Relaxed structures from a DFT study of P on Si's site in Si2N2O (Cmc21)

They can include metastable forms, forms that only their symmetry keeps from distorting, and reference structures, such as a clean host or a free molecule. Many lattices were held, and may come from another functional. Learned potentials proposed many of the starting structures, and made any amorphous part.

A supercell with the defect (32 N, 16 O, 1 P and 31 Si atoms, charge +1), relaxed in r2SCAN:
80
Lattice="8.8847 5.501 0 4.4423 -8.2515 4.8559 4.4423 2.7505 -9.7118" pbc="T T T"
Si 7.325 -0.812 -7.295
Si 6.01 1.924 -7.287
Si 11.789 1.932 -7.298
Si 10.442 4.664 -7.289
O 4.442 1.587 -7.027
O 8.873 4.333 -7.043
N 10.841 0.631 -6.555
N 6.957 0.684 -6.534
N 6.37 3.438 -6.536
N 11.359 3.406 -6.531
N 15.343 3.425 -6.527
N 10.824 6.17 -6.531
Si 6.033 -1.925 -4.859
Si 7.303 0.832 -4.852
Si 16.198 0.823 -4.851
Si 6.013 3.584 -4.858
Si 11.764 3.577 -4.865
Si 10.449 6.317 -4.862
Si 11.745 -1.907 -4.845
Si 10.446 0.828 -4.841
O 13.315 -1.576 -4.658
O 13.34 3.908 -4.654
O 8.882 -4.343 -4.595
O 8.882 1.177 -4.643
N 6.386 -3.433 -4.097
N 11.383 -3.425 -4.122
N 6.951 -0.683 -4.094
N 10.802 -0.683 -4.104
N 15.818 -0.683 -4.092
N 6.363 2.065 -4.104
N 11.401 2.056 -4.117
N 10.836 4.814 -4.105
Si 6.012 -3.586 -2.427
Si 11.748 -3.577 -2.436
Si 7.311 -0.831 -2.417
Si 10.448 -0.827 -2.418
Si 16.195 -0.837 -2.423
Si 6.007 1.932 -2.424
Si 11.761 1.92 -2.431
Si 10.46 4.673 -2.432
O 8.88 -1.157 -2.161
O 13.328 1.585 -2.171
O 8.895 4.333 -2.179
O 4.422 1.657 -2.148
N 6.935 -4.822 -1.656
N 11.389 -2.065 -1.682
N 1.928 0.696 -1.678
N 6.923 0.678 -1.671
N 10.82 0.689 -1.679
N 6.397 3.434 -1.674
N 11.403 3.439 -1.681
N 6.392 -2.085 -1.649
Si 7.331 -4.692 0.004
Si 2.873 -1.921 -0.005
Si 6.011 -1.9 0.008
Si 11.758 -1.926 -0.005
Si 1.563 0.825 0
Si 7.316 0.842 -0.004
Si 10.457 0.826 -0.003
Si 6.012 3.582 -0.005
O 8.882 -4.322 0.267
O 4.447 -1.602 0.277
O 13.328 -1.589 0.253
O 8.887 1.172 0.252
N 1.942 -0.685 0.75
N 10.824 -0.686 0.749
N 11.413 2.058 0.749
N 6.939 -6.187 0.751
N 6.397 -3.43 0.832
N 11.394 -3.437 0.751
N 6.964 -0.686 0.752
N 6.37 2.066 0.75
Si 7.297 -6.334 2.415
P 6.047 -3.555 2.428
Si 11.768 -3.582 2.425
Si 10.485 -0.831 2.427
O 4.531 -3.852 2.654
O 8.905 -1.141 2.702
N 6.893 -4.765 3.149
N 11.4 -2.073 3.183

A supercell with the defect (32 N, 16 O, 1 P and 31 Si atoms, charge +1), relaxed in HSE06:
80
Lattice="8.8847 5.501 0 4.4423 -8.2515 4.8559 4.4423 2.7505 -9.7118" pbc="T T T"
Si 7.323 -0.81 -7.293
Si 6.012 1.926 -7.286
Si 11.785 1.935 -7.296
Si 10.445 4.666 -7.288
O 8.873 4.354 -7.056
O 4.441 1.606 -7.039
N 10.851 0.628 -6.55
N 6.946 0.68 -6.53
N 6.383 3.434 -6.531
N 11.347 3.403 -6.526
N 15.353 3.422 -6.522
N 10.836 6.167 -6.526
Si 6.035 -1.927 -4.857
Si 6.016 3.582 -4.856
Si 11.761 3.575 -4.863
Si 10.452 6.315 -4.861
Si 11.744 -1.91 -4.844
Si 7.3 0.829 -4.85
Si 10.449 0.826 -4.84
Si 16.195 0.821 -4.85
O 13.315 -1.598 -4.668
O 8.882 1.154 -4.654
O 13.339 3.888 -4.664
O 8.882 -4.364 -4.606
N 6.399 -3.429 -4.092
N 11.37 -3.421 -4.117
N 6.937 -0.679 -4.089
N 10.817 -0.678 -4.099
N 15.805 -0.678 -4.087
N 6.376 2.068 -4.099
N 11.388 2.061 -4.111
N 10.849 4.819 -4.099
Si 6.015 -3.583 -2.425
Si 11.745 -3.575 -2.435
Si 7.308 -0.829 -2.416
Si 10.451 -0.825 -2.417
Si 16.193 -0.835 -2.421
Si 6.01 1.934 -2.422
Si 11.758 1.923 -2.43
Si 10.462 4.676 -2.431
O 8.88 -1.137 -2.176
O 13.328 1.606 -2.185
O 4.423 1.674 -2.162
O 8.895 4.355 -2.191
N 6.923 -4.825 -1.65
N 11.376 -2.069 -1.676
N 1.941 0.693 -1.673
N 6.911 0.675 -1.666
N 10.833 0.685 -1.674
N 6.409 3.43 -1.668
N 11.39 3.436 -1.675
N 6.404 -2.089 -1.644
Si 7.328 -4.694 0.005
Si 2.871 -1.923 -0.004
Si 6.014 -1.902 0.01
Si 11.756 -1.928 -0.004
Si 1.565 0.822 0.001
Si 7.315 0.839 -0.003
Si 10.46 0.824 -0.001
Si 6.015 3.579 -0.003
O 13.328 -1.609 0.242
O 8.888 1.151 0.241
O 8.882 -4.342 0.256
O 4.447 -1.623 0.266
N 6.925 -6.182 0.757
N 6.409 -3.426 0.837
N 11.381 -3.433 0.756
N 1.955 -0.681 0.755
N 6.951 -0.682 0.758
N 10.836 -0.682 0.754
N 6.383 2.07 0.756
N 11.401 2.062 0.754
Si 7.295 -6.331 2.416
P 6.049 -3.552 2.429
Si 11.765 -3.579 2.427
Si 10.486 -0.829 2.428
O 4.531 -3.835 2.642
O 8.904 -1.123 2.689
N 6.883 -4.767 3.154
N 11.386 -2.076 3.189

A supercell with the defect (32 N, 16 O, 1 P and 31 Si atoms, charge +1), relaxed in PBEsol:
80
Lattice="8.8847 5.501 0 4.4423 -8.2515 4.8559 4.4423 2.7505 -9.7118" pbc="T T T"
Si 7.328 -0.816 -7.3
Si 6.004 1.918 -7.289
Si 11.795 1.926 -7.3
Si 10.436 4.658 -7.292
O 4.441 1.549 -7.006
O 8.872 4.293 -7.022
N 10.826 0.635 -6.562
N 6.973 0.687 -6.543
N 6.351 3.441 -6.545
N 11.376 3.409 -6.54
N 15.328 3.426 -6.536
N 10.804 6.173 -6.54
Si 6.029 -1.919 -4.862
Si 7.307 0.838 -4.855
Si 16.203 0.829 -4.854
Si 6.009 3.59 -4.86
Si 11.769 3.584 -4.868
Si 10.444 6.324 -4.865
Si 11.749 -1.901 -4.849
Si 10.442 0.836 -4.844
O 8.882 -4.305 -4.57
O 13.314 -1.537 -4.639
O 8.882 1.218 -4.626
O 13.341 3.948 -4.634
N 6.366 -3.437 -4.107
N 11.401 -3.428 -4.131
N 6.972 -0.686 -4.104
N 10.781 -0.686 -4.114
N 15.836 -0.685 -4.101
N 6.343 2.061 -4.113
N 11.421 2.054 -4.126
N 10.818 4.812 -4.113
Si 6.006 -3.593 -2.431
Si 11.753 -3.583 -2.44
Si 7.316 -0.839 -2.42
Si 10.443 -0.833 -2.422
Si 16.2 -0.844 -2.425
Si 6.002 1.926 -2.427
Si 11.766 1.915 -2.434
Si 10.456 4.667 -2.435
O 13.328 1.544 -2.15
O 8.897 4.292 -2.157
O 8.88 -1.197 -2.138
O 4.422 1.623 -2.122
N 6.953 -4.82 -1.665
N 6.372 -2.084 -1.658
N 11.409 -2.061 -1.692
N 1.907 0.699 -1.687
N 6.94 0.68 -1.68
N 10.799 0.693 -1.689
N 6.38 3.437 -1.683
N 11.425 3.444 -1.691
Si 7.338 -4.685 0
Si 2.878 -1.916 -0.009
Si 6.006 -1.896 0.006
Si 11.764 -1.92 -0.009
Si 1.557 0.83 -0.002
Si 7.32 0.847 -0.007
Si 10.45 0.831 -0.006
Si 6.007 3.588 -0.009
O 8.884 -4.283 0.29
O 4.446 -1.569 0.303
O 13.328 -1.549 0.276
O 8.886 1.208 0.275
N 6.958 -6.19 0.742
N 11.415 -3.44 0.741
N 1.924 -0.689 0.741
N 6.982 -0.689 0.743
N 10.804 -0.69 0.738
N 6.35 2.063 0.741
N 11.428 2.055 0.738
N 6.385 -3.431 0.823
Si 7.3 -6.339 2.413
P 6.043 -3.559 2.425
Si 11.776 -3.589 2.422
Si 10.482 -0.838 2.423
O 4.528 -3.885 2.67
O 8.906 -1.178 2.724
N 6.909 -4.764 3.142
N 11.421 -2.071 3.174

A supercell with the defect (32 N, 16 O, 1 P and 31 Si atoms, charge +1), relaxed in RPBE:
80
Lattice="8.8847 5.501 0 4.4423 -8.2515 4.8559 4.4423 2.7505 -9.7118" pbc="T T T"
Si 7.331 -0.823 -7.301
Si 5.997 1.91 -7.291
Si 11.802 1.917 -7.303
Si 10.43 4.649 -7.294
O 4.441 1.498 -6.99
O 8.872 4.241 -7.006
N 10.801 0.64 -6.569
N 6.998 0.693 -6.552
N 6.325 3.447 -6.554
N 11.403 3.414 -6.549
N 15.301 3.431 -6.545
N 10.778 6.178 -6.55
Si 6.023 -1.909 -4.863
Si 7.314 0.848 -4.856
Si 16.209 0.839 -4.856
Si 6.004 3.6 -4.861
Si 11.775 3.592 -4.868
Si 10.439 6.333 -4.866
Si 11.755 -1.891 -4.847
Si 10.435 0.845 -4.843
O 8.882 -4.25 -4.556
O 13.315 -1.485 -4.618
O 8.882 1.271 -4.608
O 13.34 3.999 -4.615
N 11.428 -3.433 -4.14
N 6.998 -0.69 -4.113
N 10.754 -0.691 -4.121
N 15.863 -0.689 -4.111
N 11.446 2.049 -4.133
N 6.319 2.058 -4.122
N 15.224 2.06 -4.116
N 10.791 4.806 -4.123
Si 5.998 -3.603 -2.432
Si 11.76 -3.592 -2.441
Si 16.206 -0.853 -2.427
Si 7.323 -0.848 -2.421
Si 10.435 -0.843 -2.421
Si 5.997 1.917 -2.428
Si 11.772 1.905 -2.434
Si 10.449 4.656 -2.436
O 8.88 -1.252 -2.121
O 13.327 1.491 -2.133
O 4.423 1.566 -2.106
O 8.896 4.239 -2.141
N 6.979 -4.815 -1.674
N 6.344 -2.078 -1.668
N 11.437 -2.056 -1.701
N 1.881 0.702 -1.697
N 6.969 0.686 -1.69
N 10.771 0.697 -1.698
N 6.352 3.443 -1.693
N 11.45 3.447 -1.7
Si 7.346 -4.677 -0.002
Si 2.883 -1.905 -0.01
Si 5.998 -1.884 0.004
Si 11.772 -1.91 -0.01
Si 1.55 0.841 -0.004
Si 10.444 0.841 -0.007
Si 7.327 0.857 -0.008
Si 6.001 3.598 -0.009
O 8.884 -4.234 0.305
O 4.445 -1.513 0.318
O 13.33 -1.497 0.292
O 8.887 1.258 0.293
N 6.986 -6.196 0.733
N 11.442 -3.444 0.731
N 1.895 -0.692 0.731
N 7.007 -0.693 0.733
N 10.78 -0.694 0.729
N 6.325 2.059 0.732
N 11.454 2.052 0.728
N 6.359 -3.435 0.811
Si 7.308 -6.351 2.411
P 6.038 -3.569 2.424
Si 11.782 -3.598 2.421
Si 10.476 -0.848 2.421
O 4.527 -3.939 2.69
O 8.906 -1.231 2.737
N 6.938 -4.763 3.135
N 11.447 -2.066 3.164
